Relaxed structures: amorphous SiO2/HfO2 with an oxide layer of 75% Gd and 25% Nd

Each slab has the added oxide between SiO2 below and HfO2 above. Learned potentials melted, quenched and relaxed it. DFT then relaxed only its middle, for up to 12 steps.

A slab (Gd6Hf24Nd2O108Si24), relaxed in r2SCAN:
164
Lattice="10.5 0 0 0 10.5 0 0 0 29" pbc="T T F"
O 6.786 10.088 5.038
O 9.535 0.22 5.243
O 4.285 0.281 5.231
O 1.712 0.873 5.166
O 4.627 8.132 5.297
O 4.343 5.45 5.545
O 7.779 2.079 5.597
O 3.583 2.873 5.59
O 2.183 6.984 5.613
Si 5.308 9.598 5.649
Si 8.001 0.454 5.776
Si 3.167 1.306 5.799
O 9.868 6.897 5.922
Si 0.483 0.132 5.978
Si 3.774 6.914 6.009
O 8.024 4.979 6.189
O 0.832 9.074 6.251
Si 4.42 4.039 6.373
Si 0.841 7.464 6.4
Si 7.532 3.424 6.521
O 5.934 3.531 6.579
Si 8.569 6.41 6.812
O 7.524 7.674 7.053
O 5.565 9.463 7.246
O 7.997 10.326 7.305
O 0.487 0.898 7.425
O 3.092 1.121 7.404
O 3.866 6.94 7.653
Si 7.041 9.083 7.807
O 8.294 2.97 7.872
O 3.903 4.361 7.887
O 1.005 6.893 7.924
O 9.058 6.115 8.322
Si 1.804 0.98 8.369
Si 3.947 5.738 8.76
Si 10.333 6.845 9.052
O 1.766 10.044 9.206
O 10.067 8.412 9.433
O 6.912 8.865 9.407
O 1.583 2.121 9.487
Si 8.279 3.177 9.468
O 5.415 5.859 9.484
O 7.634 4.612 9.917
O 2.854 5.812 9.88
O 7.332 2.067 10.106
O 9.76 3.115 10.077
Si 0.478 9.583 10.132
O 10.091 0.472 10.228
O 0.303 5.987 10.319
Si 0.275 1.932 10.45
Si 6.332 5.191 10.58
Si 1.736 5.65 11.033
Si 6.735 9.058 11.01
O 1.764 4.103 11.474
O 5.163 9.086 11.532
O 7.385 10.435 11.512
Si 7.147 1.533 11.638
O 0.86 9.134 11.62
O 7.553 7.906 11.843
O 5.574 1.857 11.9
O 0.686 1.893 12.036
O 5.977 5.039 12.054
O 2.02 6.583 12.264
O 8.174 2.074 12.726
Si 1.713 3.043 12.681
O 3.134 2.311 12.835
Si 4.828 9.218 13.145
Si 4.638 1.85 13.213
Hf 1.482 8.221 13.287
Si 7.647 8.093 13.524
O 4.562 0.268 13.696
Gd 9.755 0.785 13.72
O 3.455 8.549 13.667
O 6.144 8.662 13.876
O 1.008 3.547 14.005
O 8.695 9.255 14.006
Gd 6.373 4.989 14.333
O 7.851 6.686 14.26
O 5.209 2.77 14.378
O 0.302 7.135 14.431
O 0.981 9.878 14.408
O 4.486 5.703 14.983
Gd 0.358 5.114 15.345
O 9.796 1.303 15.794
Gd 3.104 10.07 15.77
Nd 10.026 8.741 15.994
O 2.416 1.654 16.133
Nd 3.99 3.551 16.239
O 6.466 4.307 16.344
O 2.27 5.283 16.289
Hf 3.778 6.946 16.348
O 2.049 8.199 16.276
O 4.805 8.639 16.32
Hf 0.684 1.746 17.132
O 0.256 3.757 17.184
O 5.191 6.349 17.738
O 8.286 9.954 17.744
O 0.409 10.065 17.712
O 0.168 6.841 17.789
Gd 7.132 1.487 17.87
O 7.9 6.597 18.03
Gd 6.511 8.481 17.954
O 2.969 9.956 18.04
O 8.149 3.406 18.143
O 5.337 2.911 18.202
O 2.652 3.397 18.187
Hf 6.736 4.901 18.254
Hf 1.518 5.069 18.323
O 2.79 6.754 18.271
Hf 1.61 8.486 18.429
O 5.639 0.081 18.47
O 10.465 1.659 19.077
Hf 9.283 6.76 19.521
Hf 9.397 10.146 19.456
Hf 3.998 3.27 19.648
Hf 4.122 10.109 19.625
Hf 9.376 3.283 19.654
O 0.038 4.961 19.663
Hf 4.246 6.612 19.696
O 5.255 8.311 19.698
O 0.067 8.488 19.75
O 5.352 4.921 19.82
O 8.093 1.386 19.986
O 8.103 8.488 20.014
O 3.274 1.438 20.112
O 2.778 4.994 20.102
O 8.053 5.017 20.099
O 2.775 8.471 20.133
O 4.019 3.21 21.732
O 9.27 3.206 21.728
O 4.02 6.709 21.73
O 9.269 6.705 21.728
O 4.019 10.207 21.73
O 9.268 10.205 21.729
O 1.491 3.206 21.927
O 6.742 3.206 21.925
O 1.491 6.708 21.925
O 6.74 6.706 21.924
O 1.491 10.208 21.926
O 6.74 10.206 21.924
Hf 2.603 1.458 22.215
Hf 7.853 1.456 22.21
Hf 2.604 4.959 22.214
Hf 7.855 4.956 22.211
Hf 2.605 8.458 22.213
Hf 7.853 8.457 22.211
Hf 0.016 3.206 23.314
Hf 5.268 3.206 23.316
Hf 0.016 6.705 23.314
Hf 5.267 6.705 23.314
Hf 0.018 10.205 23.315
Hf 5.268 10.205 23.315
O 1.162 1.456 23.738
O 3.97 1.459 23.689
O 6.412 1.456 23.737
O 9.219 1.459 23.686
O 1.161 4.956 23.736
O 3.97 4.963 23.69
O 6.412 4.955 23.736
O 9.22 4.958 23.687
O 1.162 8.457 23.738
O 3.971 8.459 23.689
O 6.413 8.455 23.734
O 9.22 8.457 23.686

A slab (Gd6Hf24Nd2O108Si24), relaxed in r2SCAN:
164
Lattice="10.5 0 0 0 10.5 0 0 0 29" pbc="T T F"
O 10.209 9.089 5.164
O 5.078 9.391 5.229
O 7.659 10.104 5.154
O 9.969 1.146 5.252
O 5.818 1.536 5.269
O 4.571 6.675 5.345
O 2.568 8.235 5.364
O 1.618 2.688 5.515
Si 6.171 0 5.73
O 4.926 4.071 5.716
Si 9.177 10.267 5.685
O 2.42 5.132 5.756
Si 4.148 8.184 5.819
O 7.561 3.459 5.904
Si 1.2 8.951 5.878
O 1.77 10.483 5.89
Si 0.911 1.338 6.021
Si 6.017 2.934 6.108
Si 4.015 5.354 6.133
Si 1.333 4.062 6.349
O 10.188 4.301 6.356
Si 8.727 3.839 6.993
O 0.701 8.116 7.183
O 9.097 10.41 7.325
O 6.209 0.022 7.36
O 4.386 8.223 7.441
O 0.667 1.459 7.62
O 5.759 2.565 7.679
O 4.184 5.686 7.742
O 1.819 3.884 7.871
O 8.077 5.046 7.854
O 8.884 2.545 7.966
Si 9.695 1.157 8.21
Si 5.887 1.155 8.47
Si 4.749 7.035 8.502
O 6.361 6.863 8.712
Si 0.97 7.788 8.717
O 1.386 6.216 8.912
Si 7.253 5.59 9.143
Si 1.997 4.72 9.261
O 2.164 8.665 9.407
O 4.639 0.87 9.495
O 7.192 1.091 9.452
O 10.151 8.364 9.536
O 9.947 0.625 9.697
O 6.19 4.534 9.75
O 3.479 4.284 9.753
O 4.003 7.015 9.902
O 8.305 6.016 10.293
Si 9.936 9.67 10.5
Si 4.838 4.231 10.607
O 1.145 4.297 10.605
Si 3.017 8.065 10.674
Si 7.556 0.668 10.97
Si 4.755 1.195 11.111
O 8.39 9.777 11.091
O 5.132 2.756 11.187
O 3.986 8.982 11.468
O 6.113 0.401 11.71
O 8.224 1.963 11.669
O 1.971 7.31 11.69
O 0.525 9.816 11.651
O 4.694 5.212 11.858
Si 8.525 6.104 11.886
O 3.64 0.839 12.199
Si 1.268 3.968 12.192
O 9.846 6.992 12.196
O 0.07 2.807 12.363
O 8.632 4.552 12.445
Gd 1.526 0.863 12.719
Si 8.964 2.975 12.674
O 7.303 6.749 12.716
O 2.492 3.16 12.814
Si 0.863 6.966 12.79
O 1.028 5.332 13.081
Gd 5.003 9.4 13.287
Hf 5.592 5.986 13.367
O 4.547 7.428 13.921
O 8.664 2.549 14.182
O 0.937 7.562 14.303
O 0.463 0.214 14.551
O 5.453 4.604 14.701
O 3.398 10.004 14.694
Nd 3.275 3.478 15.012
O 0.788 3.62 15.097
O 5.165 2.013 15.47
Gd 7.012 3.274 15.53
Gd 0.292 5.589 15.543
O 6 9.588 15.451
Gd 10.333 1.889 15.804
Gd 1.624 9.485 15.775
Hf 4.586 0.312 16.119
O 2.423 1.534 16.099
O 2.505 5.34 16.198
O 8.35 4.995 16.379
O 8.323 1.887 16.77
Nd 7.056 8.662 17.336
O 0.615 0.252 17.612
O 0.707 6.388 17.704
O 3.326 10.295 17.709
O 3.5 3.275 17.849
O 5.928 6.707 17.79
O 5.838 0.125 17.904
O 0.864 3.275 17.885
O 6.441 3.41 17.959
Hf 2.306 1.565 18.127
Hf 2.204 4.922 18.075
Hf 7.453 5.351 18.126
Hf 7.44 1.381 18.419
O 8.542 7.142 18.353
O 8.456 10.075 18.492
O 8.995 4.841 19.326
O 3.722 5.272 19.334
Hf 4.929 3.359 19.395
Hf 10.18 6.734 19.361
Hf 10.18 10.441 19.385
Hf 4.895 6.92 19.527
O 3.604 8.395 19.486
Hf 4.577 10.13 19.492
O 3.742 1.533 19.602
O 9.009 1.777 19.594
Hf 10.236 3.333 19.553
O 0.417 8.6 19.788
O 1.029 1.555 19.906
O 0.996 5.063 19.93
O 6.213 5.119 19.945
O 6.132 8.659 19.855
O 6.22 1.757 19.996
O 5.029 3.363 21.57
O 10.278 3.361 21.566
O 5.031 6.862 21.57
O 10.283 6.864 21.569
O 5.031 10.365 21.571
O 10.281 10.366 21.569
O 2.306 3.363 21.768
O 7.557 3.362 21.766
O 2.31 6.861 21.767
O 7.559 6.863 21.764
O 2.309 10.363 21.767
O 7.558 10.363 21.773
Hf 1.196 1.612 22.052
Hf 6.446 1.613 22.056
Hf 1.196 5.113 22.053
Hf 6.445 5.112 22.053
Hf 1.198 8.612 22.053
Hf 6.447 8.612 22.055
Hf 3.781 3.362 23.158
Hf 9.033 3.361 23.154
Hf 3.784 6.861 23.157
Hf 9.032 6.861 23.154
Hf 3.783 10.363 23.156
Hf 9.036 10.361 23.157
O 5.079 1.614 23.528
O 10.331 1.613 23.526
O 5.079 5.111 23.527
O 10.328 5.112 23.524
O 5.08 8.611 23.527
O 10.33 8.614 23.525
O 2.638 1.613 23.579
O 7.889 1.614 23.581
O 2.637 5.113 23.582
O 7.887 5.112 23.577
O 2.639 8.613 23.578
O 7.889 8.61 23.581

A slab (Gd6Hf24Nd2O108Si24), relaxed in r2SCAN:
164
Lattice="10.5 0 0 0 10.5 0 0 0 30" pbc="T T F"
O 7.376 3.233 5.296
O 6.539 0.26 5.705
Si 7.037 1.801 6.082
O 9.09 5.178 6.197
Si 7.638 4.477 6.337
O 6.461 5.6 6.251
O 8.537 1.467 6.609
O 4.227 7.091 6.71
O 10.352 9.984 6.666
O 5.668 2.308 6.821
O 6.605 8.215 6.769
O 0.634 2.072 6.89
O 10.481 7.232 6.925
Si 6.073 9.755 6.921
Si 5.798 6.813 7.08
O 4.453 9.65 7.058
Si 9.944 0.983 7.196
O 2.06 8.692 7.192
O 3.15 3.108 7.287
O 0.946 4.693 7.298
Si 10.15 5.696 7.322
Si 0.469 8.68 7.442
Si 3.575 8.362 7.528
Si 1.544 3.213 7.628
O 7.687 3.846 7.835
Si 4.573 2.698 7.947
O 6.627 10.364 8.337
O 5.784 6.479 8.687
O 9.738 0.863 8.797
O 9.519 5.755 8.815
O 4.537 1.378 8.903
O 5.279 3.87 8.862
O 0.088 8.867 9.024
O 3.736 7.984 9.117
O 1.504 2.949 9.215
Si 6.876 3.673 9.22
Si 5.978 0.838 9.469
O 6.991 2.091 9.677
Si 4.636 6.794 9.837
Si 10.234 10.242 9.832
O 3.595 5.699 10.351
Si 9.601 6.116 10.392
O 7.175 4.49 10.546
O 8.272 6.992 10.619
O 1.073 0.235 10.66
Nd 1.711 4.561 10.784
O 0.519 6.83 10.845
O 5.721 0.11 10.896
O 9.059 9.857 10.865
O 5.616 7.308 11.074
O 9.726 4.792 11.304
O 3.257 1.964 11.508
Si 7.082 7.102 11.702
Si 2.024 0.875 11.802
Si 6.853 4.19 12.121
O 5.282 3.712 12.188
Si 8.586 9.649 12.412
Si 5.927 0.111 12.496
O 2.652 10.057 12.51
Gd 0.946 8.144 12.575
O 7.651 8.333 12.589
Si 4.284 2.555 12.683
O 7.107 5.754 12.684
O 7.512 0.329 12.795
O 1.117 1.718 12.86
O 7.87 3.304 12.965
O 1.083 4.308 13.13
O 5.17 9.337 13.149
O 5.19 1.349 13.275
O 2.912 7.714 13.336
O 9.913 9.757 13.294
Gd 9.376 4.925 13.589
Si 3.6 9.129 13.567
Si 1.64 2.975 13.83
O 3.277 3.03 13.853
O 10.41 6.923 14.111
Nd 9.179 1.47 14.777
O 3.401 9.723 15.043
O 0.952 2.683 15.224
O 8.83 3.795 15.495
O 7.769 0.073 15.556
Si 9.928 7.406 15.615
O 8.337 7.602 15.594
Gd 5.107 0.29 16.213
O 0.007 8.849 16.158
O 10.387 6.238 16.693
O 6.113 8.939 16.918
Hf 8.041 9.152 16.916
Gd 2.044 9.447 16.883
Gd 0.342 3.829 17.02
O 3.129 0.994 17.083
O 6.364 1.867 17.085
O 6.495 4.939 17.097
O 9.519 2.011 17.183
Hf 7.627 3.458 17.173
O 3.236 7.779 17.632
Gd 5.782 6.863 17.858
O 8.22 7.526 18.314
O 8.971 4.576 18.413
O 8.24 0.023 18.515
O 1.14 0.02 18.693
O 1.168 2.561 18.728
Hf 9.782 6.47 18.719
O 4.706 10.443 18.712
O 1.188 5.225 18.752
O 4.194 5.427 18.78
Hf 6.469 1.025 19.075
Hf 9.881 1.285 19.108
Hf 3.064 1.445 19.059
Hf 2.637 6.68 19.172
O 4.922 2.468 19.34
O 7.746 2.553 19.263
O 0.688 7.805 19.259
O 5.591 7.745 19.805
Hf 4.523 4.197 20.309
Hf 1.163 3.938 20.373
Hf 8.307 4.105 20.412
Hf 4.683 9.261 20.417
Hf 1.193 9.411 20.403
O 9.929 2.826 20.541
O 2.853 2.933 20.511
O 2.901 8.19 20.478
O 2.853 0.202 20.726
O 6.434 4.865 20.682
O 9.795 5.523 20.703
O 10.085 0.099 20.777
O 6.208 0.184 20.848
O 2.777 5.408 20.882
O 1.128 4.184 22.481
O 4.622 4.185 22.48
O 8.125 4.19 22.475
O 1.123 9.436 22.478
O 4.631 9.437 22.476
O 8.121 9.438 22.478
O 1.124 1.46 22.678
O 4.628 1.461 22.671
O 8.125 1.466 22.662
O 1.127 6.71 22.673
O 4.625 6.712 22.669
O 8.124 6.713 22.671
Hf 2.874 0.348 22.961
Hf 6.377 0.345 22.96
Hf 9.873 0.348 22.961
Hf 2.876 5.595 22.965
Hf 6.374 5.597 22.96
Hf 9.875 5.599 22.961
Hf 1.125 2.933 24.065
Hf 4.627 2.93 24.062
Hf 8.125 2.932 24.057
Hf 1.125 8.182 24.061
Hf 4.626 8.182 24.06
Hf 8.124 8.182 24.062
O 2.874 4.223 24.439
O 6.373 4.222 24.431
O 9.873 4.225 24.432
O 2.875 9.475 24.43
O 6.374 9.474 24.436
O 9.87 9.475 24.433
O 2.877 1.782 24.488
O 6.379 1.781 24.485
O 9.87 1.784 24.488
O 2.877 7.034 24.488
O 6.374 7.031 24.488
O 9.875 7.033 24.487

A slab (Gd6Hf24Nd2O108Si24), relaxed in r2SCAN:
164
Lattice="10.5 0 0 0 10.5 0 0 0 30" pbc="T T F"
O 6.931 1.698 5.492
O 6.355 4.455 5.722
O 7.755 9.486 5.716
O 8.863 3.273 5.841
O 6.727 7.056 5.991
Si 7.271 3.165 6.136
O 9.401 7.14 6.079
Si 6.895 0.259 6.294
O 0.881 2.665 6.329
O 5.298 10.439 6.296
O 4.234 6.1 6.406
Si 8.002 7.991 6.378
Si 5.842 5.8 6.537
O 1.516 6.285 6.545
O 3.029 1.208 6.914
O 3.01 3.944 6.936
Si 10.006 3.238 6.978
Si 2.876 5.554 7.13
Si 10.464 6.344 7.085
Si 2.219 2.569 7.248
O 10.113 4.796 7.424
Si 4.367 0.51 7.499
O 7.133 3.147 7.749
O 7.339 0.576 7.852
O 8.03 8.326 7.963
O 6.109 5.636 8.124
O 9.803 2.257 8.297
O 5.075 1.674 8.402
O 10.271 7.116 8.509
O 4.183 9.731 8.461
Si 6.678 1.872 8.619
O 2.779 5.827 8.729
O 1.797 2.549 8.828
Si 8.895 7.682 9.167
O 5.831 7.945 9.332
Si 6.424 6.451 9.49
Si 0.372 2.284 9.597
O 8.02 6.444 9.721
Si 4.527 8.793 9.711
O 7.009 1.948 10.167
Si 2.658 6.337 10.229
O 3.362 7.786 10.204
O 9.224 8.682 10.377
O 0.675 0.983 10.517
O 10.354 3.362 10.72
O 5.82 5.875 10.843
O 1.179 6.49 10.843
O 4.754 9.745 10.99
O 3.346 5.227 11.179
Si 6.726 2.812 11.489
O 5.277 3.502 11.586
O 7.915 3.867 11.611
Si 4.828 5.072 11.809
O 2.159 9.759 11.833
Si 0.882 0.301 11.989
Si 9.483 3.825 12.026
Si 9.171 8.819 12.011
Si 0.544 6.448 12.322
Si 3.744 9.853 12.253
O 9.856 10.282 12.331
O 9.861 5.351 12.402
O 7.723 8.553 12.602
O 6.756 1.762 12.742
O 10.34 7.857 12.665
O 4.123 0.843 12.817
O 1.322 1.085 13.317
O 4.795 5.504 13.342
O 4.103 8.77 13.391
O 9.618 3.068 13.451
O 1.557 6.095 13.537
Si 5.401 1.389 13.619
O 4.945 2.623 14.525
Nd 6.473 8.591 14.469
Gd 8.527 1.409 14.609
O 6.087 0.344 14.655
Gd 2.55 7.8 14.698
Gd 3.562 4.314 14.783
O 1.793 3.126 15.044
O 8.583 9.74 15.004
Nd 0.067 4.768 15.203
Hf 1.73 1.151 15.256
O 1.474 9.418 15.711
O 10.38 0.968 15.906
O 2.56 5.934 15.984
O 9.993 7.323 16.052
O 4.379 7.822 16.083
O 3.416 0.705 16.325
O 7.546 2.394 16.26
Hf 9.981 9.475 16.295
O 8.38 5.258 16.446
Gd 5.512 1.667 16.549
O 7.396 7.815 16.47
Si 8.631 6.796 16.791
O 4.292 4.173 16.994
O 10.484 3.727 17.093
Hf 3.99 6.303 17.357
O 5.941 10.154 17.615
Gd 3.832 9.442 17.687
O 9.051 9.755 18.05
Gd 8.004 3.638 18.099
O 8.741 7.127 18.4
O 2.685 7.402 18.376
Hf 7.254 8.851 18.44
O 5.571 7.561 18.52
O 2.264 2.092 18.624
O 9.36 1.972 18.717
O 5.618 2.434 18.664
Hf 0.52 3.26 18.88
Hf 3.804 3.441 18.924
O 4.331 5.341 19.31
O 2.022 4.602 19.397
O 9.701 4.579 19.555
O 7.192 5.183 19.7
O 3.913 10.446 19.716
O 0.581 10.233 19.978
O 7.326 10.217 19.972
Hf 9.248 0.65 20.091
Hf 2.26 6.474 20.126
Hf 5.813 1.082 20.196
Hf 9.024 6.257 20.189
Hf 5.759 6.46 20.21
Hf 2.159 0.832 20.266
O 0.424 7.139 20.591
O 7.436 7.619 20.64
O 7.444 2.135 20.704
O 0.52 2.186 20.716
O 3.984 2.378 20.69
O 3.922 7.415 20.781
O 2.2 1.011 22.313
O 5.703 1.012 22.313
O 9.198 1.005 22.31
O 2.194 6.26 22.311
O 5.701 6.262 22.308
O 9.204 6.255 22.309
O 2.201 3.536 22.502
O 5.7 3.538 22.499
O 9.2 3.531 22.505
O 2.2 8.786 22.503
O 5.7 8.788 22.5
O 9.202 8.783 22.502
Hf 0.451 2.417 22.794
Hf 3.95 2.421 22.794
Hf 7.449 2.418 22.795
Hf 0.45 7.666 22.795
Hf 3.949 7.672 22.792
Hf 7.449 7.669 22.79
Hf 2.2 5.004 23.893
Hf 5.7 5.005 23.89
Hf 9.2 5.003 23.893
Hf 2.2 10.253 23.895
Hf 5.701 10.254 23.893
Hf 9.2 10.252 23.893
O 0.448 1.043 24.265
O 3.95 1.046 24.265
O 7.451 1.045 24.269
O 0.451 3.852 24.32
O 3.951 3.855 24.319
O 7.447 3.855 24.32
O 0.447 6.293 24.27
O 3.948 6.296 24.261
O 7.449 6.296 24.261
O 0.451 9.102 24.321
O 3.951 9.104 24.321
O 7.449 9.103 24.317

A slab (Gd6Hf24Nd2O108Si24), relaxed in r2SCAN:
164
Lattice="10.5 0 0 0 10.5 0 0 0 29" pbc="T T F"
O 0.493 5.216 5.043
O 2.573 7.153 5.231
O 10.473 7.84 5.486
O 10.097 2.412 5.647
Si 1.056 6.641 5.669
O 5.292 7.533 5.751
O 3.752 9.564 5.783
O 7.954 8.522 5.896
Si 0.107 3.94 6.035
O 7.368 5.939 6.111
Si 3.743 7.962 6.083
O 5.491 1.182 6.25
Si 6.806 7.455 6.367
Si 9.496 8.738 6.439
O 10.063 10.273 6.373
O 2.925 1.389 6.522
Si 4.159 0.345 6.675
O 1.523 3.655 6.739
O 8.011 1.134 6.783
Si 9.605 1.288 6.755
O 6.892 3.44 6.904
O 9.396 4.462 6.973
Si 7.82 4.749 7.136
Si 6.64 1.864 7.181
O 1.114 6.364 7.261
Si 2.595 2.684 7.413
O 3.295 7.754 7.648
O 3.906 3.559 7.732
O 6.683 7.696 7.978
O 9.544 8.254 8
O 10.08 1.79 8.249
O 5.128 5.672 8.2
O 4.412 10.347 8.212
Si 2.109 6.927 8.393
O 6.284 1.548 8.746
O 7.615 5.301 8.655
O 2.072 2.208 8.849
Si 4.027 4.717 8.853
Si 6.416 6.373 8.863
O 2.72 5.616 9.16
Si 10.129 7.806 9.434
O 1.283 7.905 9.386
Si 5.322 0.396 9.464
Si 0.56 2.142 9.461
O 9.923 6.168 9.471
O 0.059 3.581 10.069
O 6.275 9.774 10.12
O 4.632 4.121 10.242
O 6.649 6.748 10.441
O 4.349 0.947 10.615
O 0.411 1.006 10.614
Si 10.219 5.068 10.569
O 9.376 8.512 10.64
O 0.999 5.649 11.408
O 8.856 5.095 11.569
Si 7.399 5.963 11.669
Gd 7.567 9.282 11.655
Si 4.887 4.144 11.842
O 8.538 0.89 12.031
Si 10.161 0.898 12.059
O 6.291 4.917 12.178
O 3.552 4.948 12.393
O 5.133 2.773 12.62
Si 2.083 5.545 12.608
Gd 4.019 0.812 12.686
O 0.224 2.243 12.801
O 7.796 7.061 12.774
O 0.063 10.079 12.953
O 2.141 7.011 13.27
O 6.089 10.3 13.386
O 3.064 9.572 13.526
O 1.153 4.608 13.584
Nd 7.104 1.786 13.777
Si 1.033 3.003 13.981
Nd 9.577 6.032 13.988
O 2.533 2.403 14.125
Si 2.662 8.23 14.248
Hf 10.227 9.661 14.82
O 4.059 7.755 15.023
O 8.765 0.458 15.127
O 5.031 1.487 15.107
O 5.481 4.407 15.134
O 9.184 7.963 15.091
O 10.493 3.125 15.186
O 1.423 8.412 15.305
Hf 3.894 3.097 15.617
O 2.949 4.878 15.642
Gd 5.249 9.891 15.697
O 7.781 2.763 15.838
O 8.482 5.448 15.811
O 0.674 0.62 15.931
Hf 4.428 6.065 16.034
Hf 9.485 1.984 16.472
O 3.143 10.114 16.546
Hf 6.842 4.322 16.665
O 6.325 6.331 16.844
Si 2.019 0.724 16.86
O 2.506 2.254 16.947
Hf 8.326 7.179 16.875
O 7.254 8.906 16.989
O 4.821 3.795 17.423
O 10.316 7.688 17.612
O 3.652 6.862 17.678
Gd 2.014 8.405 17.729
O 5.491 0.184 17.848
O 10.205 3.226 17.904
O 8.909 0.783 18.225
O 1.401 0.127 18.256
O 7.101 3.621 18.522
Hf 7.265 10.016 18.616
O 8.483 6.146 18.673
Gd 1.837 3.396 18.962
O 3.579 2.019 19.436
Hf 5.168 3.468 19.416
O 3.51 8.777 19.426
Hf 10.314 0.063 19.538
Gd 9.027 4.003 19.523
Hf 9.901 7.229 19.548
Hf 4.412 0.115 19.565
O 3.352 4.973 19.584
Hf 4.293 6.682 19.608
O 8.783 9.025 19.551
O 0.415 5.421 19.927
O 6.033 1.688 20.045
O 5.833 5.444 20.006
O 0.789 8.773 19.976
O 6.038 9.181 19.983
O 0.553 1.876 20.079
O 4.701 0.12 21.636
O 9.951 0.117 21.632
O 4.701 3.624 21.639
O 9.953 3.619 21.628
O 4.7 7.12 21.639
O 9.95 7.118 21.629
O 1.981 0.117 21.836
O 7.231 0.116 21.823
O 1.982 3.615 21.833
O 7.231 3.616 21.824
O 1.981 7.118 21.834
O 7.228 7.114 21.831
Hf 0.868 1.866 22.118
Hf 6.116 1.866 22.114
Hf 0.869 5.366 22.114
Hf 6.114 5.364 22.122
Hf 0.867 8.866 22.117
Hf 6.116 8.866 22.116
Hf 3.455 0.116 23.224
Hf 8.702 0.114 23.215
Hf 3.453 3.616 23.225
Hf 8.704 3.614 23.213
Hf 3.453 7.117 23.226
Hf 8.705 7.113 23.215
O 2.308 1.867 23.65
O 4.751 1.87 23.59
O 7.558 1.864 23.637
O 9.999 1.869 23.588
O 2.308 5.367 23.645
O 4.751 5.367 23.6
O 7.559 5.362 23.643
O 10 5.364 23.585
O 2.309 8.867 23.649
O 4.753 8.869 23.595
O 7.559 8.867 23.638
O 10 8.863 23.589

A slab (Gd6Hf24Nd2O108Si24), relaxed in r2SCAN:
164
Lattice="10.5 0 0 0 10.5 0 0 0 29" pbc="T T F"
O 1.396 0.926 5.042
O 4.021 1.155 5.084
O 2.792 8.955 5.089
O 6.609 2.054 5.238
O 0.823 3.657 5.348
Si 2.76 0.124 5.502
O 9.337 1.757 5.489
O 4.261 6.503 5.539
O 4.731 3.863 5.612
Si 0.438 2.083 5.732
Si 5.057 2.26 5.77
O 1.676 6.366 5.937
Si 2.963 7.455 5.92
O 9.622 5.495 6.149
Si 7.914 2.068 6.243
Si 0.707 5.04 6.286
Si 5.08 5.308 6.337
O 6.716 5.609 6.35
O 8.079 3.522 6.947
Si 8.201 5.135 6.919
O 2.84 0.066 7.122
O 0.707 1.94 7.314
O 7.493 1.018 7.433
O 5.08 1.998 7.383
O 3.342 8.028 7.397
O 5.368 9.921 7.696
O 1.086 4.467 7.798
O 4.499 5.243 7.867
Si 3.788 9.513 7.89
Si 6.01 0.874 8.112
O 8.447 5.785 8.376
Si 0.792 3.009 8.517
O 2.027 2.554 9.464
O 9.999 2.963 9.508
Si 4.808 5.07 9.459
O 3.588 9.769 9.481
O 5.802 0.968 9.678
O 6.385 5.098 9.766
Si 7.722 6.027 9.819
O 4.278 3.661 10.038
O 7.115 7.564 10.093
O 4.078 6.276 10.307
Si 4.624 0.109 10.42
Si 3.133 2.693 10.626
Si 9.432 2.197 10.814
O 8.78 5.646 10.932
O 7.766 2.35 10.957
O 9.867 0.716 11.159
O 3.756 1.271 11.153
O 5.479 9.521 11.227
Si 6.543 8.313 11.414
O 2.454 3.358 11.932
Si 4.034 6.735 11.861
O 2.977 7.932 12.117
O 9.545 3.12 12.305
O 5.549 7.256 12.291
Si 7.946 2.674 12.542
O 7.666 8.768 12.463
O 0.297 7.69 12.572
Gd 9.959 5.668 12.686
O 3.65 5.512 12.829
Gd 9.641 9.906 12.915
Si 1.698 8.429 12.992
O 1.346 9.97 13.004
O 7.074 3.812 13.255
Si 2.735 4.237 13.266
O 7.868 1.259 13.389
O 8.105 6.3 13.699
O 1.278 4.691 13.812
O 5.537 10.4 14.234
Si 7.338 5.024 14.325
O 3.566 3.448 14.417
Gd 6.558 7.966 14.458
Si 6.968 0.565 14.626
O 1.987 7.911 14.579
O 5.991 5.662 14.883
O 7.861 9.819 15.122
Gd 4.196 1.487 15.207
O 10.128 8.794 15.311
O 10.343 6.237 15.448
O 8.313 4.503 15.518
Si 0.701 7.625 15.574
O 6.655 1.761 15.663
O 0.289 2.726 15.653
O 2.42 0.381 15.891
Hf 1.028 4.542 15.979
O 2.603 5.648 16.048
O 5.018 7.868 16.204
Gd 4.494 4.862 16.281
O 9.565 0.759 16.461
O 7.597 7.727 16.537
Gd 3.11 8.83 16.64
Hf 0.986 1.355 16.924
Nd 8.431 2.651 16.926
O 4.37 2.709 16.969
Hf 8.763 6.116 17.007
Hf 9.133 9.408 17.006
O 1.272 7.76 17.079
O 1.781 3.37 17.613
O 10.236 4.864 17.645
Hf 6.078 8.447 17.818
O 4.645 9.872 17.877
O 7.448 4.962 17.973
O 9.431 7.584 18.205
O 7.486 9.982 18.17
O 0.26 10.035 18.273
O 2.431 0.961 18.521
O 4 4.826 18.47
O 10.212 2.21 18.654
Hf 3.502 2.846 18.743
O 5.719 7.088 19.107
O 3.16 7.961 19.102
O 7.447 2.454 19.198
Hf 0.567 4.048 19.368
Nd 0.868 7.826 19.479
O 4.823 1.623 19.583
Hf 3.857 10.38 19.661
Hf 7.32 4.33 19.801
Hf 4.032 6.24 19.813
Hf 7.242 0.584 19.88
Hf 0.553 0.851 19.893
O 1.895 5.494 20.005
O 1.783 2.683 20.198
O 9.241 4.562 20.322
O 5.715 9.844 20.391
O 9.11 10.496 20.387
O 5.522 4.755 20.466
O 1.95 9.909 20.453
O 0.328 0.876 22.013
O 3.838 0.876 22.015
O 7.327 0.877 22.016
O 0.332 6.127 22.013
O 3.836 6.125 22.014
O 7.33 6.127 22.014
O 0.332 3.596 22.202
O 3.834 3.595 22.204
O 7.336 3.596 22.206
O 0.328 8.847 22.216
O 3.832 8.847 22.213
O 7.326 8.845 22.215
Hf 2.084 4.71 22.491
Hf 5.584 4.713 22.491
Hf 9.084 4.711 22.492
Hf 2.08 9.958 22.497
Hf 5.58 9.963 22.503
Hf 9.076 9.959 22.499
Hf 0.33 2.123 23.596
Hf 3.832 2.124 23.598
Hf 7.332 2.125 23.6
Hf 0.329 7.37 23.602
Hf 3.83 7.371 23.602
Hf 7.326 7.371 23.604
O 2.08 0.824 23.969
O 5.58 0.828 23.979
O 9.077 0.825 23.972
O 2.081 3.266 24.016
O 5.583 3.271 24.017
O 9.085 3.269 24.022
O 2.08 6.071 23.969
O 5.581 6.073 23.973
O 9.08 6.073 23.971
O 2.08 8.514 24.025
O 5.577 8.518 24.031
O 9.076 8.515 24.027
